Relaxed structures from a DFT study of Rh on Si's site in SiGe (F-43m)

They can include metastable forms and reference structures, such as a clean host or a free molecule. Learned potentials proposed many of the starting structures, and made any amorphous part.

A periodic cell (Ge108RhSi107, charge +1), relaxed in HSE06:
216
Lattice="-0.0001 0 -16.6403 16.6402 0 0.0001 0 -16.6402 0" pbc="T T T"
Ge 2.775 -13.856 -16.638
Ge 13.87 -13.87 -16.634
Ge 16.638 -5.558 -16.638
Ge 5.543 -5.544 -16.634
Ge 13.856 -2.775 -16.638
Si 1.408 -15.256 -15.256
Si 12.479 -15.256 -15.256
Si 9.707 -12.48 -15.254
Si 15.256 -12.479 -15.256
Si 1.387 -9.707 -15.253
Si 6.934 -9.706 -15.254
Si 12.48 -9.708 -15.254
Si 4.158 -6.935 -15.256
Si 9.706 -6.934 -15.254
Si 1.365 -4.158 -15.256
Si 6.934 -4.158 -15.256
Si 4.158 -1.365 -15.255
Si 9.707 -1.387 -15.253
Si 15.256 -1.409 -15.256
Si 6.938 -15.249 -15.249
Si 4.164 -12.475 -15.249
Si 15.249 -6.938 -15.249
Si 12.475 -4.165 -15.249
Ge 2.775 -16.638 -13.856
Ge 13.87 -16.635 -13.87
Ge 5.548 -13.866 -13.866
Ge 11.094 -13.867 -13.866
Ge 16.634 -13.87 -13.87
Ge 2.773 -11.092 -13.866
Ge 8.321 -11.093 -13.866
Ge 13.866 -11.094 -13.866
Ge 0 -8.322 -13.866
Ge 5.547 -8.32 -13.866
Ge 11.093 -8.321 -13.867
Ge 2.779 -5.544 -13.87
Ge 8.32 -5.547 -13.866
Ge 13.866 -5.548 -13.866
Ge 5.543 -2.78 -13.87
Ge 11.092 -2.774 -13.866
Ge 16.638 -2.775 -13.856
Ge 8.321 0 -13.866
Si 9.707 -15.254 -12.48
Si 15.256 -15.256 -12.479
Si 4.164 -15.249 -12.475
Si 1.391 -12.483 -12.483
Si 6.934 -12.479 -12.479
Si 12.48 -12.48 -12.48
Si 4.16 -9.706 -12.48
Si 9.707 -9.707 -12.48
Si 15.253 -9.708 -12.48
Si 1.382 -6.931 -12.483
Si 6.933 -6.934 -12.48
Si 12.479 -6.935 -12.479
Si 4.158 -4.158 -12.479
Si 9.706 -4.16 -12.48
Si 15.249 -4.165 -12.475
Si 1.387 -1.387 -12.476
Si 6.93 -1.382 -12.483
Si 12.483 -1.391 -12.483
Ge 2.773 -13.866 -11.092
Ge 8.321 -13.867 -11.093
Ge 13.866 -13.867 -11.094
Ge -0.001 -11.096 -11.096
Ge 5.547 -11.093 -11.093
Ge 11.093 -11.093 -11.093
Ge 2.774 -8.318 -11.096
Ge 8.32 -8.32 -11.093
Ge 13.866 -8.321 -11.093
Ge 0 -5.547 -11.092
Ge 5.547 -5.547 -11.094
Ge 11.093 -5.547 -11.093
Ge 2.773 -2.773 -11.091
Ge 8.318 -2.774 -11.096
Ge 13.866 -2.774 -11.092
Ge 0 0 -11.091
Ge 5.547 0 -11.092
Ge 11.096 0.001 -11.096
Si 1.387 -15.253 -9.707
Si 6.934 -15.254 -9.706
Si 12.48 -15.254 -9.707
Si 4.16 -12.48 -9.706
Si 9.707 -12.48 -9.707
Si 15.254 -12.48 -9.707
Si 1.387 -9.707 -9.707
Si 6.934 -9.707 -9.707
Si 12.48 -9.707 -9.707
Si 4.16 -6.934 -9.707
Si 9.707 -6.934 -9.707
Si 15.254 -6.934 -9.706
Si 1.387 -4.161 -9.707
Si 6.934 -4.16 -9.708
Si 12.48 -4.16 -9.706
Si 4.161 -1.387 -9.707
Si 9.707 -1.387 -9.707
Si 15.253 -1.387 -9.707
Ge 0 -13.866 -8.322
Ge 5.547 -13.867 -8.32
Ge 11.093 -13.867 -8.321
Ge 2.774 -11.096 -8.318
Ge 8.32 -11.094 -8.32
Ge 13.866 -11.093 -8.321
Ge -0.001 -8.318 -8.318
Ge 5.547 -8.321 -8.321
Ge 11.093 -8.32 -8.32
Ge 2.773 -5.547 -8.322
Ge 8.321 -5.547 -8.321
Ge 13.866 -5.547 -8.32
Ge 0 -2.773 -8.323
Ge 5.547 -2.774 -8.322
Ge 11.096 -2.774 -8.318
Ge 2.773 0 -8.323
Ge 8.318 0.001 -8.318
Ge 13.866 0 -8.322
Si 4.158 -15.256 -6.934
Si 9.706 -15.254 -6.934
Si 15.249 -15.249 -6.938
Si 1.382 -12.483 -6.93
Si 6.933 -12.48 -6.933
Si 12.479 -12.479 -6.934
Si 4.16 -9.708 -6.934
Si 9.707 -9.707 -6.934
Si 15.254 -9.706 -6.934
Si 1.391 -6.931 -6.93
Si 6.934 -6.935 -6.934
Si 12.48 -6.934 -6.933
Si 4.164 -4.165 -6.939
Si 9.707 -4.16 -6.934
Si 15.256 -4.158 -6.934
Si 1.387 -1.387 -6.938
Si 6.93 -1.391 -6.93
Si 12.483 -1.383 -6.93
Ge 16.639 -16.638 -5.558
Ge 2.775 -2.775 -5.558
Ge 5.543 -16.635 -5.543
Ge 2.779 -13.87 -5.543
Ge 8.32 -13.867 -5.547
Ge 13.866 -13.866 -5.548
Ge 0 -11.092 -5.547
Ge 5.547 -11.094 -5.547
Ge 11.093 -11.093 -5.547
Ge 2.773 -8.322 -5.547
Ge 8.321 -8.321 -5.547
Ge 13.866 -8.32 -5.547
Ge 5.548 -5.548 -5.548
Ge 11.094 -5.547 -5.547
Ge 16.634 -5.544 -5.543
Ge 8.322 -2.774 -5.547
Ge 13.87 -2.78 -5.543
Ge 11.092 0 -5.547
Si 1.365 -15.256 -4.158
Si 6.934 -15.256 -4.158
Si 12.475 -15.249 -4.164
Si 4.158 -12.479 -4.158
Si 9.706 -12.48 -4.16
Si 15.249 -12.475 -4.164
Si 1.387 -9.707 -4.161
Si 6.934 -9.708 -4.16
Si 12.48 -9.706 -4.16
Si 4.164 -6.938 -4.165
Si 9.707 -6.934 -4.16
Si 15.256 -6.935 -4.158
Si 1.409 -4.158 -4.158
Si 6.938 -4.165 -4.164
Si 12.479 -4.158 -4.158
Si 4.158 -1.409 -4.158
Si 9.707 -1.387 -4.161
Si 15.255 -1.365 -4.158
Ge 13.856 -16.638 -2.775
Ge 5.543 -13.87 -2.779
Ge 11.092 -13.866 -2.773
Ge 16.638 -13.856 -2.775
Ge 2.773 -11.091 -2.773
Ge 8.318 -11.096 -2.774
Ge 13.866 -11.092 -2.773
Ge 0 -8.323 -2.773
Ge 5.547 -8.322 -2.774
Ge 11.096 -8.318 -2.774
Ge 2.775 -5.558 -2.775
Ge 8.322 -5.547 -2.773
Ge 13.87 -5.544 -2.779
Ge 0.004 -2.769 -2.769
Ge 5.558 -2.775 -2.775
Ge 11.091 -2.773 -2.773
Ge 2.768 -0.005 -2.768
Ge 8.323 0 -2.773
Si 4.158 -15.256 -1.365
Si 9.707 -15.253 -1.387
Si 15.256 -15.256 -1.408
Si 1.387 -12.476 -1.387
Si 6.93 -12.483 -1.382
Si 12.483 -12.483 -1.391
Si 4.161 -9.707 -1.387
Si 9.707 -9.707 -1.387
Si 15.253 -9.707 -1.387
Si 1.387 -6.938 -1.387
Si 6.93 -6.931 -1.391
Si 12.483 -6.931 -1.382
Si 4.158 -4.158 -1.409
Si 9.707 -4.161 -1.387
Si 15.256 -4.158 -1.365
Rh 1.387 -1.387 -1.387
Si 6.938 -1.387 -1.387
Si 12.475 -1.387 -1.387
Ge 5.558 -16.638 0.002
Ge 8.322 -13.866 0
Ge 0 -11.091 0
Ge 5.547 -11.092 0
Ge 11.096 -11.096 0.001
Ge 2.773 -8.323 0
Ge 8.318 -8.318 0.001
Ge 13.866 -8.322 0
Ge 11.092 -5.547 0
Ge 2.769 -2.769 -0.004
Ge 8.323 -2.773 0
Ge 0.005 -0.005 -0.005
Ge 11.091 0 0

A periodic cell (Ge108RhSi107, net moment 1 μB), relaxed in HSE06:
216
Lattice="-0.0001 0 -16.6403 16.6402 0 0.0001 0 -16.6402 0" pbc="T T T"
Ge 16.638 -5.559 -16.628
Ge 5.543 -5.547 -16.634
Ge 2.713 -2.847 -16.565
Ge 13.868 -2.778 -16.636
Si 1.402 -15.281 -15.281
Si 6.916 -15.264 -15.264
Si 12.489 -15.261 -15.261
Si 4.16 -12.481 -15.257
Si 9.705 -12.489 -15.258
Si 15.257 -12.487 -15.26
Si 1.386 -9.709 -15.254
Si 6.937 -9.712 -15.254
Si 12.478 -9.714 -15.255
Si 9.708 -6.935 -15.253
Si 6.932 -4.162 -15.252
Si 12.479 -4.162 -15.252
Si 4.138 -1.402 -15.257
Si 9.705 -1.388 -15.257
Si 15.281 -1.404 -15.272
Si 4.161 -6.941 -15.248
Si 15.247 -6.943 -15.249
Si 1.372 -4.227 -15.187
Ge 0.002 -13.886 -13.887
Ge 5.544 -13.87 -13.871
Ge 11.098 -13.874 -13.874
Ge 2.774 -11.096 -13.87
Ge 8.324 -11.099 -13.869
Ge 13.868 -11.101 -13.87
Ge -0.001 -8.326 -13.864
Ge 5.551 -8.327 -13.866
Ge 11.094 -8.323 -13.867
Ge 8.321 -5.548 -13.866
Ge 13.865 -5.549 -13.865
Ge 5.543 -2.78 -13.866
Ge 11.092 -2.774 -13.869
Ge 16.638 -2.786 -13.854
Ge 2.775 -0.006 -13.865
Ge 8.312 -0.003 -13.875
Ge 13.883 -0.007 -13.882
Ge 2.782 -5.589 -13.825
Si 4.16 -15.256 -12.482
Si 9.705 -15.258 -12.49
Si 15.257 -15.26 -12.487
Si 1.389 -12.492 -12.492
Si 6.934 -12.484 -12.485
Si 12.479 -12.484 -12.485
Si 4.16 -9.711 -12.48
Si 9.707 -9.709 -12.481
Si 15.252 -9.713 -12.482
Si 1.382 -6.958 -12.457
Si 6.934 -6.935 -12.479
Si 12.48 -6.936 -12.478
Si 4.161 -4.166 -12.473
Si 9.708 -4.161 -12.479
Si 15.247 -4.165 -12.471
Si 1.386 -1.391 -12.479
Si 6.933 -1.389 -12.481
Si 12.488 -1.391 -12.489
Ge 2.774 -13.869 -11.097
Ge 8.324 -13.869 -11.099
Ge 13.868 -13.87 -11.101
Ge 0.001 -11.1 -11.101
Ge 5.55 -11.096 -11.097
Ge 11.095 -11.095 -11.095
Ge 2.777 -8.331 -11.083
Ge 8.322 -8.321 -11.093
Ge 13.869 -8.322 -11.092
Ge -0.001 -5.55 -11.088
Ge 5.551 -5.548 -11.087
Ge 11.094 -5.548 -11.091
Ge 2.774 -2.775 -11.091
Ge 8.322 -2.775 -11.092
Ge 13.862 -2.775 -11.089
Ge 0 -0.003 -11.094
Ge 5.548 -0.002 -11.095
Ge 11.095 -0.002 -11.104
Si 1.386 -15.253 -9.71
Si 6.937 -15.254 -9.712
Si 12.477 -15.254 -9.715
Si 4.16 -12.48 -9.711
Si 9.707 -12.48 -9.71
Si 15.252 -12.481 -9.713
Si 1.384 -9.707 -9.707
Si 6.933 -9.707 -9.707
Si 12.48 -9.707 -9.707
Si 4.161 -6.934 -9.703
Si 9.707 -6.933 -9.705
Si 15.252 -6.933 -9.701
Si 1.386 -4.16 -9.705
Si 6.937 -4.16 -9.702
Si 12.478 -4.159 -9.7
Si 4.162 -1.387 -9.707
Si 9.712 -1.387 -9.707
Si 15.252 -1.387 -9.707
Ge 2.774 -16.638 -8.323
Ge 13.862 -16.638 -8.326
Ge -0.001 -13.863 -8.327
Ge 5.551 -13.866 -8.327
Ge 11.094 -13.866 -8.324
Ge 2.777 -11.083 -8.331
Ge 8.321 -11.092 -8.322
Ge 13.869 -11.092 -8.322
Ge 0.001 -8.314 -8.314
Ge 5.55 -8.318 -8.318
Ge 11.095 -8.319 -8.319
Ge 2.774 -5.545 -8.318
Ge 8.324 -5.545 -8.315
Ge 13.868 -5.544 -8.313
Ge 0 -2.771 -8.32
Ge 5.548 -2.772 -8.319
Ge 11.095 -2.772 -8.311
Ge 8.322 0.001 -8.322
Si 1.382 -12.456 -6.958
Si 9.708 -15.253 -6.935
Si 4.161 -15.248 -6.942
Si 15.247 -15.248 -6.944
Si 6.934 -12.479 -6.935
Si 12.48 -12.478 -6.936
Si 4.16 -9.703 -6.934
Si 9.707 -9.704 -6.934
Si 15.252 -9.701 -6.933
Si 1.389 -6.922 -6.922
Si 6.934 -6.929 -6.93
Si 12.479 -6.929 -6.93
Si 4.161 -4.157 -6.933
Si 9.705 -4.156 -6.925
Si 15.257 -4.154 -6.927
Si 1.386 -1.382 -6.936
Si 6.932 -1.384 -6.933
Si 12.487 -1.383 -6.925
Ge 16.637 -16.627 -5.561
Ge 2.782 -13.825 -5.589
Ge -0.001 -11.087 -5.551
Ge 5.542 -16.634 -5.547
Ge 8.321 -13.865 -5.548
Ge 13.865 -13.864 -5.55
Ge 5.551 -11.087 -5.548
Ge 11.094 -11.09 -5.548
Ge 2.774 -8.317 -5.545
Ge 8.324 -8.315 -5.545
Ge 13.868 -8.313 -5.544
Ge 0.002 -5.527 -5.528
Ge 5.544 -5.543 -5.544
Ge 11.098 -5.54 -5.54
Ge 2.775 -2.768 -5.55
Ge 8.312 -2.771 -5.539
Ge 13.883 -2.766 -5.533
Ge 11.092 0.001 -5.546
Si 6.932 -15.252 -4.162
Si 12.479 -15.251 -4.163
Si 1.371 -15.187 -4.228
Si 4.161 -12.473 -4.166
Si 9.708 -12.479 -4.161
Si 15.247 -12.47 -4.166
Si 1.386 -9.704 -4.161
Si 6.937 -9.702 -4.16
Si 12.477 -9.699 -4.16
Si 4.16 -6.932 -4.157
Si 9.705 -6.924 -4.156
Si 15.258 -6.927 -4.154
Si 12.489 -4.153 -4.153
Si 6.916 -4.15 -4.15
Si 4.137 -1.372 -4.156
Si 9.705 -1.386 -4.158
Si 1.402 -4.132 -4.133
Si 15.279 -1.369 -4.144
Ge 2.708 -16.569 -2.847
Ge 13.868 -16.636 -2.778
Ge 5.542 -13.868 -2.78
Ge 11.092 -13.868 -2.775
Ge 16.637 -13.853 -2.787
Ge 2.774 -11.091 -2.775
Ge 8.322 -11.092 -2.775
Ge 13.862 -11.088 -2.776
Ge 0 -8.32 -2.771
Ge 5.548 -8.319 -2.772
Ge 11.096 -8.31 -2.772
Ge 2.775 -5.548 -2.768
Ge 8.312 -5.539 -2.771
Ge 13.884 -5.532 -2.767
Ge 5.519 -2.763 -2.763
Ge 11.095 -2.77 -2.771
Ge 8.315 -0.001 -2.773
Ge 0.052 -2.706 -2.711
Si 4.136 -15.26 -1.402
Si 9.705 -15.256 -1.388
Si 15.28 -15.271 -1.404
Si 1.386 -12.478 -1.392
Si 6.932 -12.482 -1.389
Si 12.488 -12.489 -1.391
Si 4.161 -9.707 -1.387
Si 9.712 -9.707 -1.387
Si 15.252 -9.707 -1.387
Si 1.386 -6.935 -1.383
Si 6.933 -6.933 -1.385
Si 12.488 -6.925 -1.383
Si 4.138 -4.156 -1.372
Si 9.705 -4.158 -1.386
Si 15.281 -4.141 -1.37
Rh 1.525 -1.388 -1.386
Si 6.924 -1.387 -1.387
Si 12.487 -1.387 -1.387
Ge 0.052 -0.064 -0.066
Ge 2.775 -13.865 -0.006
Ge 8.312 -13.874 -0.003
Ge 13.883 -13.881 -0.007
Ge 0 -11.094 -0.003
Ge 5.548 -11.095 -0.002
Ge 11.096 -11.103 -0.002
Ge 2.774 -8.323 0.001
Ge 8.322 -8.322 0.001
Ge 13.863 -8.325 0.001
Ge 11.092 -5.545 0
Ge 8.315 -2.772 -0.001
Ge 5.519 -0.011 -0.011
Ge 11.095 -0.003 -0.003
